Relaxed structures: CaNi3CuB

In CaNi3CuB, one Cu atom in 6 was replaced by Mn, Zn or Cd. All runs used one cell of 36 atoms, in which the atoms and the lattice relaxed.

Mn substituting for Cu in CaNi3CuB (P6/mmm), 1 in 6, spin-polarized, relaxed in r2SCAN:
{"group": "R32", "cell": {"a": 8.784, "c": 20.349}, "sites": [["B", "3a", 0, 0, 0], ["B", "6c", 0, 0, 0.3324], ["B", "9d", 0, 0.3312, 0], ["Ca", "9d", 0, 0.667, 0], ["Ca", "9e", 0, 0.655, 0.5], ["Cu", "6c", 0, 0, 0.1669], ["Cu", "9e", 0, 0.3248, 0.5], ["Mn", "3b", 0, 0, 0.5], ["Ni", "18f", 0.0004, 0.167, 0.6007], ["Ni", "18f", 0.0006, 0.1678, 0.2663], ["Ni", "18f", 0.0009, 0.1668, 0.0673]]}

Mn substituting for Cu in CaNi3CuB (P6/mmm), 1 in 6, spin-polarized, relaxed in PBEsol:
{"group": "R32", "cell": {"a": 8.722, "c": 20.279}, "sites": [["B", "3a", 0, 0, 0], ["B", "6c", 0, 0, 0.3324], ["B", "9d", 0, 0.3318, 0], ["Ca", "9d", 0, 0.667, 0], ["Ca", "9e", 0, 0.6569, 0.5], ["Cu", "6c", 0, 0, 0.1668], ["Cu", "9e", 0, 0.3255, 0.5], ["Mn", "3b", 0, 0, 0.5], ["Ni", "18f", 0.0002, 0.1662, 0.5998], ["Ni", "18f", 0.0007, 0.1679, 0.2659], ["Ni", "18f", 0.001, 0.1671, 0.0676]]}

Zn substituting for Cu in CaNi3CuB (P6/mmm), 1 in 6, relaxed in r2SCAN:
{"group": "R32", "cell": {"a": 8.778, "c": 20.288}, "sites": [["B", "3a", 0, 0, 0], ["B", "6c", 0, 0, 0.3332], ["B", "9d", 0, 0.3324, 0], ["Ca", "9d", 0, 0.667, 0], ["Ca", "9e", 0, 0.6599, 0.5], ["Cu", "6c", 0, 0, 0.1668], ["Cu", "9e", 0, 0.3304, 0.5], ["Ni", "18f", 0.0003, 0.1671, 0.5998], ["Ni", "18f", 0.0003, 0.1666, 0.0673], ["Ni", "18f", 0.0004, 0.167, 0.2664], ["Zn", "3b", 0, 0, 0.5]]}

Zn substituting for Cu in CaNi3CuB (P6/mmm), 1 in 6, relaxed in PBEsol:
{"group": "R32", "cell": {"a": 8.727, "c": 20.241}, "sites": [["B", "3a", 0, 0, 0], ["B", "6c", 0, 0, 0.3332], ["B", "9d", 0, 0.3323, 0], ["Ca", "9d", 0, 0.6671, 0], ["Ca", "9e", 0, 0.6602, 0.5], ["Cu", "6c", 0, 0, 0.1669], ["Cu", "9e", 0, 0.3307, 0.5], ["Ni", "18f", 0.0003, 0.1672, 0.5996], ["Ni", "18f", 0.0003, 0.1666, 0.0676], ["Ni", "18f", 0.0004, 0.167, 0.2661], ["Zn", "3b", 0, 0, 0.5]]}

Cd substituting for Cu in CaNi3CuB (P6/mmm), 1 in 6, relaxed in r2SCAN:
{"group": "R32", "cell": {"a": 8.811, "c": 20.46}, "sites": [["B", "3a", 0, 0, 0], ["B", "6c", 0, 0, 0.3319], ["B", "9d", 0, 0.3292, 0], ["Ca", "9d", 0, 0.6676, 0], ["Ca", "9e", 0, 0.6532, 0.5], ["Cd", "3b", 0, 0, 0.5], ["Cu", "6c", 0, 0, 0.1671], ["Cu", "9e", 0, 0.3283, 0.5], ["Ni", "18f", 0.0001, 0.1676, 0.7337], ["Ni", "18f", 0.0005, 0.1656, 0.0675], ["Ni", "18f", 0.0009, 0.1696, 0.603]]}

Cd substituting for Cu in CaNi3CuB (P6/mmm), 1 in 6, relaxed in PBEsol:
{"group": "R32", "cell": {"a": 8.758, "c": 20.404}, "sites": [["B", "3a", 0, 0, 0], ["B", "6c", 0, 0, 0.3318], ["B", "9d", 0, 0.3288, 0], ["Ca", "9d", 0, 0.6677, 0], ["Ca", "9e", 0, 0.6538, 0.5], ["Cd", "3b", 0, 0, 0.5], ["Cu", "6c", 0, 0, 0.1672], ["Cu", "9e", 0, 0.3285, 0.5], ["Ni", "18f", 0.0001, 0.1677, 0.734], ["Ni", "18f", 0.0006, 0.1656, 0.0679], ["Ni", "18f", 0.001, 0.1696, 0.6027]]}
